Relaxed structures: amorphous Al35Sn31In20Ga14 oxide

A learned potential made each cell by melting and quenching, and DFT then relaxed it at 0 K.

A cell of the glass, with its volume free (Al13Ga6In7O61Sn11), relaxed in r2SCAN+rVV10:
98
Lattice="10.6124 0 0 0 10.6124 0 0 0 10.6124" pbc="T T T"
O 9.075 0.944 0.188
Al 4.168 0.256 0.271
O 6.179 3.88 0.489
O 7.509 6.431 0.472
O 1.834 7.846 0.507
Ga 9.906 9.887 0.458
O 5.863 0.795 0.705
O 3.448 3.741 0.772
O 4.482 6.425 0.833
O 9.246 4.243 0.965
O 1.194 1.936 1.23
Al 6.717 9.968 1.45
In 9.785 2.276 1.629
Ga 6.33 2.426 1.597
O 10.576 6.514 1.726
O 3.371 0.087 1.816
O 8.477 9.573 1.758
O 0.627 9.981 1.767
In 6.12 6.925 1.939
O 5.322 8.847 1.9
Al 1.787 0.648 2.43
Sn 1.08 8.119 2.453
O 7.885 2.263 2.559
In 3.352 3.423 2.803
Sn 9.573 5.134 2.854
O 5.198 2.472 3.071
O 2.876 7.639 3.115
O 6.649 10.492 3.256
Sn 4.064 9.381 3.421
O 10.139 3.275 3.485
O 7.601 7.461 3.482
O 5.41 5.792 3.632
O 2.219 1.924 3.697
Sn 8.422 9.412 3.706
O 2.676 4.974 3.948
O 10.29 8.432 3.898
O 2.088 10.023 3.94
O 7.982 4.751 3.958
O 9.357 0.636 4.09
Al 5.902 1.218 4.151
Al 8.678 2.397 4.276
O 0.095 5.864 4.334
Al 6.974 6.083 4.418
O 4.481 0.344 4.69
Sn 3.803 6.496 4.729
O 4.648 8.25 4.959
O 7.114 1.937 5.194
Al 1.352 5.001 5.202
Sn 2.597 0.777 5.378
Ga 0.162 7.518 5.473
O 8.041 9.353 5.685
O 1.921 6.649 5.888
In 9.665 0.207 6.098
O 9.337 2.51 6.106
O 6.631 6.605 6.07
O 2.151 3.728 6.175
O 0.928 1.138 6.404
O 4.285 5.378 6.443
O 9.265 6.959 6.431
O 0.299 9.148 6.437
Al 7.772 7.869 6.554
O 3.617 1.836 6.753
Ga 0.489 2.92 6.877
Al 3.854 3.578 6.888
O 0.207 4.832 6.885
O 5.647 3.471 6.971
O 7.842 4.574 7.007
Al 6.094 5.218 7.132
Sn 7.401 2.508 7.154
O 2.976 10.063 7.3
Al 9.28 5.477 7.365
O 8.466 0.65 7.84
O 5.745 0.872 7.944
In 2.211 5.752 7.914
Al 3.985 0.733 8.074
Sn 1.315 9.376 8.11
O 7.51 8.164 8.234
O 1.059 7.46 8.517
O 3.42 3.932 8.619
O 0.407 2.569 8.718
In 6.832 10.078 8.762
O 6.191 5.321 8.933
Ga 9.611 1.467 9.127
O 8.164 2.895 9.068
O 9.122 5.93 9.119
O 3.724 6.577 9.054
O 0.231 10.444 9.345
O 3.396 1.285 9.661
O 1.288 5.019 9.779
Al 7.996 7.667 9.9
O 4.193 9.423 9.886
In 1.995 2.916 10.078
Sn 7.817 4.613 10.123
Sn 4.535 4.927 10.093
Sn 0.325 6.642 10.287
O 9.64 8.202 10.309
Ga 3.616 7.786 10.46
O 7.029 9.084 10.496

A cell of the glass, with its volume free (Al14Ga5In7O63Sn12), relaxed in r2SCAN+rVV10:
101
Lattice="10.6384 0 0 0 10.6384 0 0 0 10.6384" pbc="T T T"
O 2.536 5.698 0.306
O 0.701 0.931 0.444
In 4.52 2.324 0.414
Al 1.634 4.16 0.376
O 5.209 6.673 0.517
Al 6.319 7.998 0.484
Sn 8.038 3.01 0.694
O 0.007 7.259 0.886
O 7.867 7.428 0.997
O 2.436 8.507 1.027
O 5.5 9.248 1.397
Al 5.025 5.1 1.595
Sn 3.525 10.047 1.679
O 8.97 4.528 1.756
Ga 2.327 6.855 1.797
In 9.287 8.64 1.879
O 1.217 3.615 2.049
Ga 0.848 1.719 2.095
O 4.282 3.415 2.202
O 7.688 2.024 2.346
O 2.45 0.929 2.539
O 5.02 0.778 2.649
O 3.862 6.111 2.565
O 6.281 5.167 2.928
O 1.175 6.319 3.129
O 0.165 9.176 3.348
Sn 5.914 9.693 3.317
O 10.177 1.411 3.354
O 7.926 9.483 3.368
Sn 8.243 5.123 3.508
O 9.087 7.008 3.489
O 3.764 9.111 3.475
Sn 3.796 2.016 3.707
Al 8.506 1.922 3.866
O 6.163 7.636 3.907
Sn 1.34 4.471 3.974
Ga 0.178 7.509 4.237
Sn 4.76 6.189 4.32
Ga 10.158 10.466 4.529
O 2.02 2.659 4.553
O 10.066 4.452 4.575
O 7.83 3.395 4.81
O 3.066 5.061 4.904
Sn 7.822 8.012 4.949
O 8.539 0.646 5.117
Al 3.794 9.405 5.249
O 3.313 0.591 5.285
O 4.929 2.641 5.283
O 5.565 9.986 5.262
O 8.11 5.941 5.564
O 4.044 7.555 5.637
O 1.009 6.822 5.742
O 9.588 8.507 5.69
O 5.601 5.129 5.809
O 0.259 0.252 6.128
Al 6.39 3.337 6.16
Al 9.022 4.225 6.162
Sn 1.788 1.338 6.493
In 3.573 4.007 6.636
O 2.666 9.272 6.695
In 5.144 0.93 6.773
O 6.904 7.811 6.791
Al 8.655 1.064 6.872
O 7.013 1.745 6.855
O 9.523 2.624 6.904
Al 6.755 5.973 6.91
Sn 2.553 7.259 6.989
O 1.658 3.265 7.093
In 10.096 7.09 7.239
O 7.437 4.338 7.33
O 10.009 5.04 7.41
O 5.16 3.244 7.737
O 3.092 5.546 7.929
O 5.067 9.872 7.884
O 3.169 1.012 7.986
Al 5.722 8.236 8.142
Al 3.329 9.788 8.321
O 8.884 10.608 8.301
Sn 0.013 3.402 8.421
O 5.803 6.334 8.392
O 1.15 7.392 8.396
O 0.632 1.466 8.647
O 3.886 7.98 8.754
Ga 6.386 3.82 9.045
O 9.117 7.563 8.981
Al 8.411 9.157 9.249
O 1.856 9.984 9.29
Sn 4.113 6.069 9.579
O 6.725 8.735 9.55
Al 10.011 0.714 9.789
Al 2.083 1.121 9.771
O 9.243 2.286 9.953
O 0.199 4.54 10.056
O 7.706 4.629 10.101
In 0.881 8.45 10.129
O 6.456 2.286 10.249
O 2.507 2.839 10.258
O 4.937 4.375 10.438
O 3.658 0.487 10.623
In 9.182 6.008 10.626
O 9.458 9.779 10.597

A cell of the glass, with its volume free (Al13Ga6In7O61Sn11), relaxed in r2SCAN+rVV10:
98
Lattice="10.7236 0 0 0 10.7236 0 0 0 10.7236" pbc="T T T"
O 10.329 9.229 0.012
O 7.491 1.557 0.103
Sn 9.507 2.069 0.148
Al 1.021 10.317 0.193
O 7.406 8.815 0.262
In 1.662 5.022 0.409
In 5.541 9.732 0.444
Ga 5.437 5.244 0.46
O 8.716 3.895 0.66
O 3.734 8.822 0.918
Ga 8.897 9.339 1.158
O 9.091 0.524 1.638
O 0.986 10.344 1.943
Al 7.385 1.249 2.002
O 10.604 2.547 1.959
O 0.133 5.572 1.96
O 5.919 0.243 2.075
Ga 9.651 4.211 2.229
O 5.386 5.069 2.229
O 7.009 2.877 2.524
O 2.551 4.728 2.479
Al 3.65 8.448 2.648
Al 0.039 0.918 2.738
O 5.227 7.738 2.701
O 4.207 2.322 2.801
O 9.05 8.733 2.847
Al 5.511 3.589 3.007
O 2.08 7.687 2.97
Al 4.722 0.664 3.311
Sn 2.386 3.018 3.413
In 0.38 8.873 3.489
O 3.701 9.989 3.514
Sn 1.298 5.955 3.649
O 7.718 1.041 3.844
O 1.402 1.44 3.84
O 8.972 3.919 3.901
O 10.257 10.684 4.219
Al 7.631 2.747 4.32
O 0.785 4.128 4.446
O 7.664 6.463 4.385
O 10.646 7.099 4.532
Sn 5.923 7.384 4.465
In 8.205 9.893 4.471
O 5.932 3.294 4.794
O 4.692 0.877 5.095
O 6.349 9.246 5.089
O 3.129 3.18 5.31
O 4.018 8.099 5.28
Al 3.944 9.912 5.396
Al 9.877 3.805 5.466
O 2.2 5.768 5.597
O 5.217 5.828 5.595
In 0.652 0.866 5.828
Al 4.686 2.481 5.832
Sn 8.972 6.761 5.788
O 2.075 9.968 5.8
O 8.429 2.813 5.942
O 9.112 8.703 5.982
Al 1.765 4.072 6.097
O 0.372 2.882 6.455
O 9.833 5.197 6.538
Sn 3.638 6.662 6.595
O 9.469 0.474 6.845
In 6.261 4.862 7.166
O 4.275 10.072 7.208
Al 8.522 1.887 7.427
O 7.444 6.596 7.392
O 4.915 2.983 7.537
Al 9.271 9.595 7.467
O 1.695 1.057 7.766
O 6.941 1.112 7.751
O 2.192 4.06 7.788
Sn 2.229 9.833 7.817
O 2.756 7.824 7.988
O 4.481 5.637 8.128
O 0.136 9.035 8.075
Ga 5.901 10.218 8.092
O 7.659 9.336 8.253
O 7.501 3.631 8.386
O 9.593 2.242 8.824
Sn 1.017 2.67 8.831
Ga 3.746 4.039 8.889
Sn 6.228 2.204 9.334
Sn 7.24 7.601 9.251
O 5.293 8.401 9.338
O 9.209 6.932 9.408
In 8.831 4.874 9.509
Ga 0.042 7.864 9.536
O 5.267 0.43 9.64
O 0.112 4.244 9.824
O 2.246 9.658 9.811
Sn 3.337 7.734 9.972
O 2.527 3.286 10.16
O 5.166 3.642 10.164
O 6.869 5.889 10.193
O 1.442 6.985 10.285
O 0.568 1.209 10.391
O 3.742 5.917 10.705
